Relaxed structures from a DFT study of the etch step F2(g) → F (on a further Si) + F (on the site's own Si and its neighbour Si), with the surface's Si-Si parted (the first reaction of F2 near the Si-O back bond of (*O)(*Si)(*SiF)SiF; O inserted in one of its back bonds) on Si(100)-(2×1), with one F on each dimer atom

They can include metastable forms and reference structures, such as a clean host or a free molecule. Learned potentials proposed many of the starting structures, and made any amorphous part.

A slab (F8H16OSi56), relaxed in r2SCAN+rVV10 with the first 32 atoms held:
81
Lattice="10.8715 0 0 0 10.8715 0 0 0 22.5" pbc="T T F"
H 0.806 0.806 6.004
H 6.24 0.804 6
H 1.912 1.912 6.004
H 7.35 1.914 6
H 3.523 3.523 6.004
H 8.957 3.522 6
H 4.63 4.63 6.004
H 10.068 4.632 6
H 0.804 6.24 6
H 6.241 6.241 6.004
H 1.914 7.35 6
H 7.348 7.348 6.004
H 3.522 8.957 6
H 8.959 8.959 6.004
H 4.632 10.068 6
H 10.066 10.066 6.004
Si 0 0 6.927
Si 5.436 0 6.927
Si 2.718 2.718 6.927
Si 8.154 2.718 6.927
Si 0 5.436 6.927
Si 5.436 5.436 6.927
Si 2.718 8.154 6.927
Si 8.154 8.154 6.927
Si 4.077 1.359 8.286
Si 9.513 1.359 8.286
Si 1.359 4.077 8.286
Si 6.795 4.077 8.286
Si 4.077 6.795 8.286
Si 9.513 6.795 8.286
Si 1.359 9.513 8.286
Si 6.795 9.513 8.286
Si 8.131 0.02 9.643
Si 5.448 2.703 9.644
Si 10.859 2.732 9.64
Si 8.169 5.418 9.631
Si 2.702 5.453 9.643
Si 0.027 8.126 9.642
Si 5.413 8.177 9.646
Si 2.735 10.858 9.653
Si 4.08 4.087 10.942
Si 6.801 6.797 10.923
Si 9.521 9.51 10.916
Si 1.37 1.379 10.954
Si 9.5 4.064 11.04
Si 6.777 1.355 11.065
Si 1.362 6.781 11.075
Si 4.07 9.51 11.081
Si 8.155 8.165 12.246
Si 0.014 10.855 12.248
Si 2.71 2.768 12.3
Si 5.463 5.433 12.258
Si 8.153 2.706 12.436
Si 10.837 5.424 12.434
Si 5.412 0.018 12.477
Si 2.724 8.133 12.476
Si 9.517 1.238 13.686
Si 1.245 3.944 13.746
Si 6.778 4.131 13.719
Si 4.21 6.765 13.724
Si 9.46 6.857 13.707
Si 6.852 9.47 13.711
Si 1.313 9.559 13.73
Si 4.005 1.452 13.761
Si 2.193 0.5 14.944
Si 0.394 2.117 14.927
Si 7.679 5.944 14.926
Si 5.992 7.676 14.921
Si 10.373 8.648 14.924
Si 8.643 10.338 14.923
Si 5.037 3.192 14.987
O 1.999 4.758 14.974
Si 3.572 5.093 15.24
F 2.581 0.115 16.449
F 0.011 2.539 16.423
F 5.542 2.675 16.417
F 8.075 5.548 16.425
F 5.588 8.074 16.418
F 10.758 8.25 16.426
F 8.268 10.754 16.422
F 3.707 5.589 16.74

A slab (F8H16OSi56), relaxed in r2SCAN+rVV10 with the first 32 atoms held:
81
Lattice="10.8715 0 0 0 10.8715 0 0 0 25" pbc="T T F"
H 0.806 0.806 6.004
H 6.24 0.804 6
H 1.912 1.912 6.004
H 7.35 1.914 6
H 3.523 3.523 6.004
H 8.957 3.522 6
H 4.63 4.63 6.004
H 10.068 4.632 6
H 0.804 6.24 6
H 6.241 6.241 6.004
H 1.914 7.35 6
H 7.348 7.348 6.004
H 3.522 8.957 6
H 8.959 8.959 6.004
H 4.632 10.068 6
H 10.066 10.066 6.004
Si 0 0 6.927
Si 5.436 0 6.927
Si 2.718 2.718 6.927
Si 8.154 2.718 6.927
Si 0 5.436 6.927
Si 5.436 5.436 6.927
Si 2.718 8.154 6.927
Si 8.154 8.154 6.927
Si 4.077 1.359 8.286
Si 9.513 1.359 8.286
Si 1.359 4.077 8.286
Si 6.795 4.077 8.286
Si 4.077 6.795 8.286
Si 9.513 6.795 8.286
Si 1.359 9.513 8.286
Si 6.795 9.513 8.286
Si 8.131 0.02 9.643
Si 5.448 2.703 9.644
Si 10.859 2.732 9.64
Si 8.169 5.418 9.631
Si 2.702 5.453 9.643
Si 0.027 8.126 9.642
Si 5.413 8.177 9.646
Si 2.735 10.858 9.653
Si 4.08 4.087 10.942
Si 6.801 6.797 10.923
Si 9.521 9.51 10.916
Si 1.37 1.379 10.954
Si 9.5 4.064 11.04
Si 6.777 1.355 11.065
Si 1.362 6.781 11.075
Si 4.07 9.51 11.081
Si 8.155 8.165 12.246
Si 0.014 10.855 12.248
Si 2.71 2.768 12.3
Si 5.463 5.433 12.258
Si 8.153 2.706 12.436
Si 10.837 5.424 12.434
Si 5.412 0.018 12.477
Si 2.724 8.133 12.476
Si 9.517 1.238 13.686
Si 1.245 3.944 13.746
Si 6.778 4.131 13.719
Si 4.21 6.765 13.724
Si 9.46 6.857 13.707
Si 6.852 9.47 13.711
Si 1.313 9.559 13.73
Si 4.005 1.452 13.761
Si 2.193 0.5 14.944
Si 0.394 2.117 14.927
Si 7.679 5.944 14.926
Si 5.992 7.676 14.921
Si 10.373 8.648 14.924
Si 8.643 10.338 14.923
Si 5.037 3.192 14.987
O 1.999 4.758 14.974
Si 3.572 5.093 15.24
F 2.581 0.115 16.449
F 0.011 2.539 16.423
F 5.542 2.675 16.417
F 8.075 5.548 16.425
F 5.588 8.074 16.418
F 10.758 8.25 16.426
F 8.268 10.754 16.422
F 3.707 5.589 16.74

A slab (F10H16OSi56), relaxed in r2SCAN+rVV10 with the first 32 atoms held:
83
Lattice="10.8715 0 0 0 10.8715 0 0 0 25" pbc="T T F"
H 0.806 0.806 6.004
H 6.24 0.804 6
H 1.912 1.912 6.004
H 7.35 1.914 6
H 3.523 3.523 6.004
H 8.957 3.522 6
H 4.63 4.63 6.004
H 10.068 4.632 6
H 0.804 6.24 6
H 6.241 6.241 6.004
H 1.914 7.35 6
H 7.348 7.348 6.004
H 3.522 8.957 6
H 8.959 8.959 6.004
H 4.632 10.068 6
H 10.066 10.066 6.004
Si 0 0 6.927
Si 5.436 0 6.927
Si 2.718 2.718 6.927
Si 8.154 2.718 6.927
Si 0 5.436 6.927
Si 5.436 5.436 6.927
Si 2.718 8.154 6.927
Si 8.154 8.154 6.927
Si 4.077 1.359 8.286
Si 9.513 1.359 8.286
Si 1.359 4.077 8.286
Si 6.795 4.077 8.286
Si 4.077 6.795 8.286
Si 9.513 6.795 8.286
Si 1.359 9.513 8.286
Si 6.795 9.513 8.286
Si 8.132 0.019 9.643
Si 5.448 2.703 9.644
Si 10.859 2.733 9.639
Si 8.169 5.419 9.631
Si 2.7 5.454 9.643
Si 0.027 8.126 9.642
Si 5.415 8.177 9.647
Si 2.735 10.857 9.652
Si 4.079 4.087 10.941
Si 6.803 6.798 10.926
Si 9.521 9.508 10.919
Si 1.369 1.377 10.95
Si 9.5 4.067 11.04
Si 6.777 1.355 11.064
Si 1.361 6.78 11.076
Si 4.07 9.51 11.081
Si 0.013 10.857 12.246
Si 2.709 2.764 12.296
Si 5.46 5.434 12.256
Si 8.16 8.161 12.254
Si 8.155 2.707 12.433
Si 10.835 5.425 12.437
Si 5.412 0.018 12.476
Si 2.723 8.133 12.476
Si 9.518 1.242 13.686
Si 1.244 3.94 13.74
Si 6.777 4.131 13.712
Si 4.212 6.768 13.725
Si 9.466 6.857 13.724
Si 6.853 9.472 13.711
Si 1.314 9.562 13.727
Si 4.005 1.454 13.76
Si 2.195 0.5 14.943
Si 0.396 2.117 14.929
Si 7.672 5.942 14.922
Si 5.993 7.68 14.92
Si 10.375 8.661 14.93
Si 8.641 10.344 14.922
Si 5.041 3.193 14.986
O 2.01 4.755 14.956
Si 3.577 5.093 15.238
F 2.583 0.113 16.447
F 0.017 2.533 16.427
F 5.549 2.674 16.414
F 8.041 5.531 16.427
F 5.588 8.073 16.419
F 10.766 8.303 16.44
F 8.266 10.76 16.421
F 3.702 5.587 16.742
F 10.524 5.491 17.017
F 0.954 5.686 17.497

A slab (F10H16OSi56), relaxed in r2SCAN+rVV10 with the first 32 atoms held:
83
Lattice="10.8715 0 0 0 10.8715 0 0 0 25" pbc="T T F"
H 0.806 0.806 6.004
H 6.24 0.804 6
H 1.912 1.912 6.004
H 7.35 1.914 6
H 3.523 3.523 6.004
H 8.957 3.522 6
H 4.63 4.63 6.004
H 10.068 4.632 6
H 0.804 6.24 6
H 6.241 6.241 6.004
H 1.914 7.35 6
H 7.348 7.348 6.004
H 3.522 8.957 6
H 8.959 8.959 6.004
H 4.632 10.068 6
H 10.066 10.066 6.004
Si 0 0 6.927
Si 5.436 0 6.927
Si 2.718 2.718 6.927
Si 8.154 2.718 6.927
Si 0 5.436 6.927
Si 5.436 5.436 6.927
Si 2.718 8.154 6.927
Si 8.154 8.154 6.927
Si 4.077 1.359 8.286
Si 9.513 1.359 8.286
Si 1.359 4.077 8.286
Si 6.795 4.077 8.286
Si 4.077 6.795 8.286
Si 9.513 6.795 8.286
Si 1.359 9.513 8.286
Si 6.795 9.513 8.286
Si 8.132 0.018 9.642
Si 5.444 2.705 9.645
Si 10.858 2.737 9.64
Si 8.17 5.42 9.631
Si 2.699 5.452 9.644
Si 0.029 8.12 9.642
Si 5.417 8.176 9.647
Si 2.735 10.858 9.65
Si 1.37 1.381 10.946
Si 4.073 4.086 10.948
Si 6.805 6.797 10.928
Si 9.518 9.501 10.913
Si 9.505 4.076 11.044
Si 6.78 1.359 11.059
Si 1.357 6.771 11.081
Si 4.069 9.509 11.076
Si 0.014 10.853 12.227
Si 2.698 2.766 12.308
Si 5.461 5.433 12.257
Si 8.163 8.157 12.261
Si 8.155 2.717 12.427
Si 5.412 0.021 12.466
Si 10.834 5.424 12.464
Si 2.724 8.126 12.466
Si 9.523 1.246 13.659
Si 6.784 4.139 13.716
Si 4.212 6.769 13.722
Si 6.849 9.478 13.701
Si 1.317 9.56 13.704
Si 4.015 1.455 13.754
Si 1.238 3.935 13.779
Si 9.467 6.866 13.751
Si 2.214 0.479 14.925
Si 0.405 2.072 14.928
Si 7.661 5.955 14.94
Si 5.985 7.693 14.916
Si 10.372 8.7 14.92
Si 8.632 10.366 14.902
Si 5.05 3.192 14.985
O 2.023 4.754 14.979
Si 3.592 5.095 15.243
F 2.597 0.081 16.427
F 5.557 2.665 16.411
F 5.576 8.096 16.411
F 8.259 10.786 16.401
F 0 2.343 16.457
F 7.984 5.555 16.454
F 10.769 8.436 16.452
F 3.727 5.593 16.743
F 10.694 4.69 16.866
F 10.799 6.093 16.851
